Relaxed structures: P4/mmm K2PtCl4(111) on Fm-3m MgSe(100)

2 cells of K2PtCl4(111) on 8 of MgSe(100), with [10-1] along [011]; the film is strained by −1.2% and −4.4% in the plane and +2.8% along its normal. The learned potential PET-MAD placed the film on the substrate, for up to three pairs of terminations. DFT then relaxed up to 6 Å on each side of the interface, with the rest of the substrate held and the rest of the film rigid, and the same atoms of each slab alone.

The interface (48 Cl, 24 K, 56 Mg, 12 Pt and 56 Se atoms), relaxed in r2SCAN+rVV10:
196
Lattice="-7.7089 0 0 -3.8544 -15.4178 0 0 0 51.2" pbc="T T F"
Se -9.63 -13.498 6.827
Se -5.775 -13.498 6.827
Se -9.63 -9.643 6.827
Se -5.775 -9.643 6.827
Se -5.775 -5.789 6.827
Se -1.921 -5.789 6.827
Se -5.775 -1.935 6.827
Se -1.921 -1.935 6.827
Mg -7.704 -11.567 7.04
Mg -3.849 -11.567 7.04
Mg -7.704 -7.713 7.04
Mg -3.849 -7.713 7.04
Mg -7.704 -3.858 7.04
Mg -3.849 -3.858 7.04
Mg -7.704 -0.004 7.04
Mg -3.849 -0.004 7.04
Mg -9.635 -13.489 9.564
Mg -5.781 -13.489 9.564
Mg -9.635 -9.635 9.564
Mg -5.781 -9.635 9.564
Mg -5.781 -5.781 9.564
Mg -1.926 -5.781 9.564
Mg -5.781 -1.926 9.564
Mg -1.926 -1.926 9.564
Se -7.71 -11.566 9.671
Se -3.856 -11.566 9.671
Se -7.71 -7.712 9.671
Se -3.856 -7.712 9.671
Se -7.71 -3.857 9.671
Se -3.856 -3.857 9.671
Se -3.856 -0.003 9.671
Se -0.002 -0.003 9.671
Se -9.636 -13.491 12.358
Se -5.782 -13.491 12.358
Mg -7.709 -11.563 12.358
Mg -3.854 -11.563 12.358
Se -9.636 -9.636 12.358
Se -5.782 -9.636 12.358
Mg -7.709 -7.709 12.358
Mg -3.854 -7.709 12.358
Se -5.782 -5.782 12.358
Se -1.927 -5.782 12.358
Mg -7.709 -3.854 12.358
Mg -3.854 -3.854 12.358
Se -5.782 -1.927 12.358
Se -1.927 -1.927 12.358
Mg -3.854 0 12.358
Mg 0 0 12.358
Mg -9.636 -13.491 15.084
Mg -5.782 -13.491 15.084
Se -7.709 -11.563 15.084
Se -3.854 -11.563 15.084
Mg -9.636 -9.636 15.084
Mg -5.782 -9.636 15.084
Se -7.709 -7.709 15.084
Se -3.854 -7.709 15.084
Mg -5.782 -5.782 15.084
Mg -1.927 -5.782 15.084
Se -7.709 -3.854 15.084
Se -3.854 -3.854 15.084
Mg -5.782 -1.927 15.084
Mg -1.927 -1.927 15.084
Se -3.854 0 15.084
Se 0 0 15.084
Se -9.636 -13.491 17.809
Se -5.782 -13.491 17.809
Mg -7.709 -11.563 17.809
Mg -3.854 -11.563 17.809
Se -9.636 -9.636 17.809
Se -5.782 -9.636 17.809
Mg -7.709 -7.709 17.809
Mg -3.854 -7.709 17.809
Se -5.782 -5.782 17.809
Se -1.927 -5.782 17.809
Mg -7.709 -3.854 17.809
Mg -3.854 -3.854 17.809
Se -5.782 -1.927 17.809
Se -1.927 -1.927 17.809
Mg -3.854 0 17.809
Mg 0 0 17.809
Se -11.558 -15.415 20.512
Se -7.731 -15.397 20.455
Se -3.832 -11.572 20.494
Se -7.702 -7.705 20.525
Se -3.849 -7.692 20.45
Mg -9.629 -13.488 20.597
Mg -5.778 -13.487 20.604
Se -7.697 -11.557 20.563
Mg -9.621 -9.622 20.614
Mg -5.766 -9.626 20.566
Mg -5.796 -5.758 20.632
Mg -1.935 -5.776 20.593
Se -3.882 -3.857 20.571
Se -7.724 -3.849 20.556
Mg -5.793 -1.94 20.615
Mg -1.954 -1.929 20.565
Mg -7.731 -15.411 23.019
Mg -3.868 -7.669 23.027
Mg -3.806 -11.592 23.082
Mg -7.712 -11.518 23.248
Mg -7.667 -7.738 23.176
Mg -7.788 -3.814 23.228
Se -2.021 -1.858 23.225
Mg -0.032 -0.003 23.152
Se -5.661 -9.587 23.257
Se -1.963 -5.857 23.326
Mg -3.871 -3.869 23.326
Se -9.617 -13.519 23.387
Se -5.753 -13.504 23.369
Se -9.65 -9.615 23.374
Se -5.821 -5.774 23.403
Se -5.803 -1.883 23.412
Cl -7.142 -11.373 25.678
Cl -8.299 -3.676 25.697
Cl -3.782 -4.056 26.266
K -4.634 -10.024 26.719
Cl -7.149 -8.232 26.68
Pt -2.232 -2.382 26.728
K -7.482 -14.044 26.784
K -1.701 -6.218 26.793
K -6.147 -2.2 26.844
Pt -8.541 -10.079 26.937
Cl -0.887 -0.501 26.861
Cl -9.928 -11.918 27.035
Cl -3.698 -1.335 28.173
Cl -2.24 -8.845 28.294
Cl -5.162 -12.723 28.445
Cl -6.905 -4.977 28.545
Cl -5.13 -9.776 29.906
Cl -7.888 -13.485 30.006
K -10.366 -11.571 30.044
Pt -6.507 -11.629 29.958
K -7.452 -7.766 29.951
Cl -2.029 -5.693 29.964
Pt -8.321 -3.87 30.001
K -4.484 -3.879 30.021
Cl -6.917 -2.028 30.012
K -1.586 -0.009 30.015
Cl -7.82 -10.516 31.493
Cl -2.039 -2.807 31.493
Cl -10.866 -14.225 31.669
Cl -5.084 -6.516 31.669
Cl -5.916 -14.999 33.2
K -8.376 -13.15 33.19
Pt -4.518 -13.147 33.19
Cl -3.12 -11.294 33.181
K -5.479 -9.289 33.19
Cl -7.843 -7.29 33.2
Pt -6.445 -5.438 33.19
K -2.594 -5.441 33.19
Cl -5.048 -3.585 33.181
K -7.407 -1.58 33.19
Cl -5.88 -12.068 34.71
Cl -7.807 -4.359 34.71
Cl -3.144 -8.068 34.886
Cl -5.071 -0.359 34.886
Pt -10.287 -14.699 36.407
K -6.435 -14.703 36.407
Cl -8.889 -12.846 36.398
K -3.539 -10.841 36.407
Cl -5.903 -8.842 36.417
K -8.362 -6.994 36.407
Pt -4.505 -6.99 36.407
Cl -3.107 -5.137 36.398
K -5.466 -3.132 36.407
Cl -7.83 -1.133 36.417
Cl -3.94 -13.62 37.927
Cl -5.867 -5.912 37.927
Cl -8.912 -9.621 38.103
Cl -3.13 -1.912 38.103
Cl -6.972 -14.394 39.588
K -9.313 -12.37 39.631
Cl -3.98 -10.383 39.612
K -6.455 -8.566 39.624
Pt -2.589 -8.529 39.596
Cl -8.899 -6.685 39.588
K -3.531 -4.662 39.631
Cl -5.907 -2.675 39.612
K -0.673 -0.857 39.624
Pt -4.516 -0.82 39.596
Cl -9.756 -15.144 41.091
Cl -3.974 -7.435 41.091
Cl -6.954 -11.243 41.428
Cl -1.173 -3.534 41.428
K -7.405 -14.061 42.794
K -4.408 -10.042 42.773
Cl -6.964 -8.284 42.833
K -1.623 -6.352 42.794
K -6.335 -2.333 42.773
Cl -1.183 -0.576 42.833
Cl -9.762 -11.981 42.917
Pt -8.381 -10.115 42.875
Cl -3.981 -4.272 42.917
Pt -2.599 -2.406 42.875
Cl -9.749 -9.004 44.37
Cl -3.968 -1.296 44.37

The strained slab of P4/mmm K2PtCl4(111) alone (48 Cl, 24 K and 12 Pt atoms), relaxed in r2SCAN+rVV10:
84
Lattice="-7.7089 0 0 -3.8544 -15.4178 0 0 0 33.6" pbc="T T F"
Cl -6.981 -11.138 7.253
Cl -1.197 -3.425 7.253
Pt -8.341 -10.035 8.749
Cl -6.966 -8.173 8.712
Pt -2.558 -2.325 8.75
Cl -1.183 -0.462 8.715
K -7.38 -13.788 8.797
Cl -9.756 -11.863 8.797
K -4.601 -10.105 8.822
K -1.597 -6.079 8.792
Cl -3.973 -4.153 8.796
K -6.527 -2.395 8.824
Cl -9.768 -8.903 10.191
Cl -3.984 -1.195 10.194
Cl -5.04 -12.703 10.514
Cl -6.968 -4.994 10.513
Cl -7.817 -13.452 12.012
K -10.263 -11.575 11.964
Pt -6.422 -11.61 12.006
Cl -5.034 -9.761 11.989
K -7.408 -7.776 11.954
Cl -2.035 -5.743 12.011
Pt -8.35 -3.901 12.006
K -4.48 -3.867 11.963
Cl -6.961 -2.053 11.99
K -1.626 -0.067 11.956
Cl -7.81 -10.519 13.494
Cl -2.028 -2.81 13.494
Cl -10.855 -14.228 13.67
Cl -5.073 -6.519 13.67
Cl -5.905 -15.002 15.201
K -8.365 -13.153 15.191
Pt -4.507 -13.15 15.191
Cl -3.11 -11.297 15.182
K -5.468 -9.292 15.191
Cl -7.833 -7.293 15.201
Pt -6.435 -5.441 15.191
K -2.583 -5.445 15.191
Cl -5.037 -3.588 15.182
K -7.396 -1.583 15.191
Cl -5.869 -12.071 16.711
Cl -7.796 -4.362 16.711
Cl -3.133 -8.072 16.887
Cl -5.06 -0.363 16.887
Pt -10.276 -14.702 18.408
K -6.424 -14.706 18.408
Cl -8.878 -12.85 18.399
K -3.528 -10.844 18.408
Cl -5.892 -8.846 18.418
K -8.352 -6.997 18.408
Pt -4.494 -6.993 18.408
Cl -3.096 -5.141 18.399
K -5.455 -3.135 18.408
Cl -7.819 -1.137 18.418
Cl -3.929 -13.624 19.928
Cl -5.856 -5.915 19.928
Cl -8.901 -9.624 20.104
Cl -3.12 -1.915 20.104
Cl -6.961 -14.397 21.589
K -9.302 -12.374 21.632
Cl -3.969 -10.387 21.613
K -6.444 -8.569 21.624
Pt -2.578 -8.533 21.596
Cl -8.888 -6.688 21.589
K -3.52 -4.665 21.632
Cl -5.896 -2.678 21.613
K -0.662 -0.86 21.624
Pt -4.505 -0.824 21.596
Cl -9.745 -15.147 23.092
Cl -3.964 -7.439 23.092
Cl -6.944 -11.246 23.429
Cl -1.162 -3.538 23.429
K -7.394 -14.064 24.795
K -4.397 -10.045 24.774
Cl -6.954 -8.288 24.833
K -1.612 -6.356 24.795
K -6.324 -2.336 24.774
Cl -1.172 -0.579 24.833
Cl -9.752 -11.984 24.917
Pt -8.37 -10.118 24.875
Cl -3.97 -4.275 24.917
Pt -2.588 -2.409 24.875
Cl -9.738 -9.008 26.371
Cl -3.957 -1.299 26.371
